Relaxed structures from a DFT study of gaseous GeEt2Cl2; name: dichlorodiethylgermane

They can include metastable forms and fragments. An ion may have rearranged or come apart. Learned potentials proposed many of the starting structures.

The neutral form of GeEt2Cl2 (4 C, 2 Cl, 1 Ge and 10 H atoms, singlet), relaxed in ωB97X-D3(BJ):
17
pbc="F F F"
Ge 0.12 0.283 -0.05
C 2.524 -0.601 1.31
C 1.133 -1.075 0.887
H 3.123 -0.302 0.437
H 2.459 0.269 1.981
H 3.07 -1.397 1.84
H 0.529 -1.379 1.758
H 1.193 -1.948 0.216
C -2.351 0.999 -1.385
C -1.661 -0.159 -0.663
H -3.361 0.714 -1.717
H -1.778 1.312 -2.271
H -2.446 1.876 -0.726
H -1.564 -1.04 -1.319
H -2.233 -0.478 0.224
Cl 1.272 0.919 -1.758
Cl -0.027 2.008 1.235

The cation of GeEt2Cl2 (4 C, 2 Cl, 1 Ge and 10 H atoms, charge +1, doublet), relaxed in ωB97X-D3(BJ):
17
pbc="F F F"
Ge 0.147 0.593 -0.153
C 2.448 -0.738 1.326
C 1.091 -1.135 0.884
H 3.13 -0.511 0.494
H 2.448 0.071 2.069
H 2.859 -1.639 1.838
H 0.305 -1.239 1.648
H 1.002 -1.829 0.034
C -2.353 1.012 -1.384
C -1.589 -0.1 -0.654
H -3.343 0.626 -1.672
H -1.838 1.33 -2.303
H -2.512 1.892 -0.743
H -1.411 -0.982 -1.288
H -2.087 -0.419 0.275
Cl 1.503 0.991 -1.693
Cl 0.199 2.075 1.321

The anion of GeEt2Cl2 (4 C, 2 Cl, 1 Ge and 10 H atoms, charge -1, doublet), relaxed in ωB97X-D3(BJ):
17
pbc="F F F"
Ge 0.235 0.557 -0.102
C 2.537 -0.573 1.32
C 1.137 -0.935 0.827
H 3.18 -0.271 0.476
H 2.494 0.272 2.026
H 3.032 -1.417 1.835
H 0.484 -1.222 1.669
H 1.174 -1.775 0.113
C -2.361 1.005 -1.386
C -1.554 -0.069 -0.66
H -3.359 0.643 -1.696
H -1.831 1.345 -2.291
H -2.51 1.884 -0.737
H -1.392 -0.947 -1.308
H -2.072 -0.402 0.255
Cl 1.313 0.201 -2.254
Cl -0.507 1.704 1.912
